Relaxed structures from a DFT study of cyclo[CH2CH2CH2CH2CHCH] adsorbed on Si-terminated tetragonal WSi2(112)

They can include metastable forms and reference structures, such as a clean host or a free molecule. Learned potentials proposed many of the starting structures, and made any amorphous part.

A slab (C6H10Si60W24), relaxed in rev-vdW-DF2 with the first 48 atoms held:
100
Lattice="12.8777 0 0 -3.2607 9.6582 0 0 0 27.5" pbc="T T F"
Si 3.079 3.092 6
Si 9.518 3.092 6
Si -0.154 6.311 6
Si 6.285 6.311 6
Si 3.051 9.531 6
Si 9.49 9.531 6
Si 5.51 2.3 6.67
Si 11.949 2.3 6.67
Si 2.276 5.519 6.67
Si 8.715 5.519 6.67
Si -0.957 8.739 6.67
Si 5.482 8.739 6.67
W 1.479 1.485 7.322
W 7.918 1.485 7.322
W 4.685 4.705 7.322
W 11.124 4.705 7.322
W 1.451 7.924 7.322
W 7.89 7.924 7.322
Si 3.887 0.671 7.973
Si 10.326 0.671 7.973
Si 0.654 3.89 7.973
Si 7.093 3.89 7.973
Si 3.86 7.109 7.973
Si 10.299 7.109 7.973
Si 3.085 3.098 8.643
Si 9.524 3.098 8.643
Si -0.148 6.317 8.643
Si 6.29 6.317 8.643
Si 3.057 9.537 8.643
Si 9.496 9.537 8.643
W 5.493 2.283 9.294
W 11.932 2.283 9.294
W 2.26 5.503 9.294
W 8.699 5.503 9.294
W -0.973 8.722 9.294
W 5.465 8.722 9.294
Si 1.462 1.468 9.946
Si 7.901 1.468 9.946
Si 4.668 4.688 9.946
Si 11.107 4.688 9.946
Si 1.435 7.907 9.946
Si 7.874 7.907 9.946
Si 3.893 0.676 10.616
Si 10.332 0.676 10.616
Si 0.66 3.896 10.616
Si 7.099 3.896 10.616
Si 3.866 7.115 10.616
Si 10.304 7.115 10.616
W 3.08 3.082 11.268
W 9.533 3.105 11.338
W -0.158 6.314 11.27
W 6.276 6.31 11.269
W 3.041 9.53 11.271
W 9.498 9.521 11.283
Si 5.509 2.287 11.883
Si 11.931 2.302 11.908
Si 2.274 5.518 11.876
Si 8.721 5.503 11.876
Si -0.96 8.731 11.879
Si 5.465 8.735 11.877
Si 1.473 1.457 12.731
Si 4.658 4.676 12.745
Si 11.135 4.707 12.685
Si 7.839 7.914 12.729
Si 7.881 1.466 12.75
Si 1.428 7.897 12.752
W 3.912 0.701 13.187
W 10.346 0.687 13.156
W 0.695 3.912 13.167
W 7.136 3.92 13.185
W 3.885 7.139 13.188
W 10.329 7.145 13.183
Si 3.048 3.081 13.884
Si -0.18 6.261 13.882
Si 6.204 6.322 13.882
Si 3.017 9.543 13.891
Si 9.468 9.484 13.89
Si 9.419 2.956 14.049
Si 8.529 5.82 14.328
Si 5.457 2.478 14.393
Si 2.284 5.585 14.374
Si -0.823 8.701 14.388
Si 5.413 8.943 14.379
Si -0.646 2.136 14.464
H 10.738 4.462 15.602
C 10.267 3.475 15.766
C 11.377 2.474 16.137
H 10.902 1.51 16.408
H 8.467 4.316 16.684
C 9.283 3.612 16.933
H 8.804 2.636 17.139
H -0.21 3.95 17.05
C -0.7 2.998 17.33
H 0.104 2.293 17.602
H 10.407 5.136 17.962
C 10.045 4.112 18.17
C 11.238 3.217 18.525
H 10.864 2.233 18.863
H 9.359 4.187 19.029
H -1.084 3.65 19.373

A slab (C6H10Si60W24), relaxed in rev-vdW-DF2 with the first 48 atoms held:
100
Lattice="12.8777 0 0 -3.2607 9.6582 0 0 0 27.5" pbc="T T F"
Si 3.079 3.092 6
Si 9.518 3.092 6
Si -0.154 6.311 6
Si 6.285 6.311 6
Si 3.051 9.531 6
Si 9.49 9.531 6
Si 5.51 2.3 6.67
Si 11.949 2.3 6.67
Si 2.276 5.519 6.67
Si 8.715 5.519 6.67
Si -0.957 8.739 6.67
Si 5.482 8.739 6.67
W 1.479 1.485 7.322
W 7.918 1.485 7.322
W 4.685 4.705 7.322
W 11.124 4.705 7.322
W 1.451 7.924 7.322
W 7.89 7.924 7.322
Si 3.887 0.671 7.973
Si 10.326 0.671 7.973
Si 0.654 3.89 7.973
Si 7.093 3.89 7.973
Si 3.86 7.109 7.973
Si 10.299 7.109 7.973
Si 3.085 3.098 8.643
Si 9.524 3.098 8.643
Si -0.148 6.317 8.643
Si 6.29 6.317 8.643
Si 3.057 9.537 8.643
Si 9.496 9.537 8.643
W 5.493 2.283 9.294
W 11.932 2.283 9.294
W 2.26 5.503 9.294
W 8.699 5.503 9.294
W -0.973 8.722 9.294
W 5.465 8.722 9.294
Si 1.462 1.468 9.946
Si 7.901 1.468 9.946
Si 4.668 4.688 9.946
Si 11.107 4.688 9.946
Si 1.435 7.907 9.946
Si 7.874 7.907 9.946
Si 3.893 0.676 10.616
Si 10.332 0.676 10.616
Si 0.66 3.896 10.616
Si 7.099 3.896 10.616
Si 3.866 7.115 10.616
Si 10.304 7.115 10.616
W 3.075 3.094 11.269
W 9.509 3.09 11.27
W -0.147 6.302 11.284
W 6.275 6.311 11.272
W 3.052 9.521 11.268
W 9.505 9.543 11.338
Si 5.505 2.297 11.875
Si 11.955 2.282 11.874
Si 2.274 5.512 11.878
Si 8.698 5.516 11.873
Si -0.973 8.74 11.901
Si 5.482 8.726 11.883
Si 1.487 1.485 12.691
Si 7.892 1.456 12.743
Si 11.075 4.697 12.727
Si 1.442 7.897 12.739
Si 4.66 4.679 12.753
Si 7.858 7.908 12.754
W 3.924 0.691 13.167
W 10.373 0.7 13.187
W 0.684 3.926 13.183
W 7.117 3.916 13.183
W 3.884 7.14 13.187
W 10.321 7.128 13.153
Si 3.052 3.047 13.879
Si 9.437 3.1 13.882
Si -0.172 6.274 13.892
Si 6.25 6.323 13.893
Si 3.018 9.522 13.882
Si 9.402 9.387 14.068
Si 11.764 2.601 14.324
Si 5.507 2.373 14.374
Si 2.392 5.499 14.388
Si 8.648 5.699 14.362
Si 5.425 8.92 14.394
Si -0.709 8.599 14.471
H 1.031 1.27 15.629
C 0.611 0.269 15.817
H -2.345 6.993 16.231
C -1.482 8.98 16.192
H 11.546 0.945 16.541
H 8.266 8.09 16.686
H -0.744 9.548 16.788
C 12.423 0.389 16.92
C -1.899 7.709 16.944
H -0.998 7.22 17.351
C 8.734 8.697 17.485
H -0.031 1.003 17.739
C 9.949 7.958 18.049
H 7.967 8.841 18.263
H 9.648 6.994 18.492
H -2.483 8.56 18.862

A slab (C6H10Si60W24), relaxed in rev-vdW-DF2 with the first 48 atoms held:
100
Lattice="12.8777 0 0 -3.2607 9.6582 0 0 0 27.5" pbc="T T F"
Si 3.079 3.092 6
Si 9.518 3.092 6
Si -0.154 6.311 6
Si 6.285 6.311 6
Si 3.051 9.531 6
Si 9.49 9.531 6
Si 5.51 2.3 6.67
Si 11.949 2.3 6.67
Si 2.276 5.519 6.67
Si 8.715 5.519 6.67
Si -0.957 8.739 6.67
Si 5.482 8.739 6.67
W 1.479 1.485 7.322
W 7.918 1.485 7.322
W 4.685 4.705 7.322
W 11.124 4.705 7.322
W 1.451 7.924 7.322
W 7.89 7.924 7.322
Si 3.887 0.671 7.973
Si 10.326 0.671 7.973
Si 0.654 3.89 7.973
Si 7.093 3.89 7.973
Si 3.86 7.109 7.973
Si 10.299 7.109 7.973
Si 3.085 3.098 8.643
Si 9.524 3.098 8.643
Si -0.148 6.317 8.643
Si 6.29 6.317 8.643
Si 3.057 9.537 8.643
Si 9.496 9.537 8.643
W 5.493 2.283 9.294
W 11.932 2.283 9.294
W 2.26 5.503 9.294
W 8.699 5.503 9.294
W -0.973 8.722 9.294
W 5.465 8.722 9.294
Si 1.462 1.468 9.946
Si 7.901 1.468 9.946
Si 4.668 4.688 9.946
Si 11.107 4.688 9.946
Si 1.435 7.907 9.946
Si 7.874 7.907 9.946
Si 3.893 0.676 10.616
Si 10.332 0.676 10.616
Si 0.66 3.896 10.616
Si 7.099 3.896 10.616
Si 3.866 7.115 10.616
Si 10.304 7.115 10.616
W 3.094 3.105 11.329
W 9.518 3.083 11.268
W -0.162 6.31 11.267
W 6.28 6.314 11.269
W 3.059 9.522 11.283
W 9.482 9.531 11.272
Si 5.494 2.302 11.893
Si 11.948 2.288 11.884
Si 2.281 5.505 11.878
Si 8.712 5.518 11.876
Si -0.974 8.736 11.876
Si 5.479 8.73 11.88
Si 7.907 1.457 12.742
Si 4.689 4.7 12.713
Si 11.099 4.678 12.746
Si 1.405 7.911 12.734
Si 1.447 1.469 12.763
Si 7.867 7.901 12.753
W 3.912 0.688 13.155
W 10.35 0.702 13.186
W 0.7 3.923 13.185
W 7.129 3.911 13.163
W 3.888 7.141 13.185
W 10.325 7.138 13.187
Si 9.486 3.084 13.88
Si -0.227 6.325 13.877
Si 6.264 6.274 13.877
Si 3.032 9.491 13.893
Si 9.456 9.541 13.891
Si 3.007 2.965 14.027
Si 2.102 5.8 14.344
Si 11.897 2.474 14.394
Si 8.715 5.588 14.376
Si 5.591 8.723 14.392
Si -1.015 8.924 14.377
Si 5.743 2.165 14.456
C 3.701 3.332 15.859
H 3.867 4.421 15.934
C 5.024 2.584 16.183
H 2.146 1.94 16.546
H 4.141 0.653 16.552
H 5.732 3.281 16.666
H 1.734 3.647 16.726
C 2.564 2.929 16.818
C 4.794 1.367 17.083
H 5.745 0.837 17.259
C 3.1 2.883 18.253
C 4.152 1.765 18.425
H 3.546 3.865 18.485
H 3.686 0.873 18.873
H 2.269 2.744 18.962
H 4.934 2.095 19.128
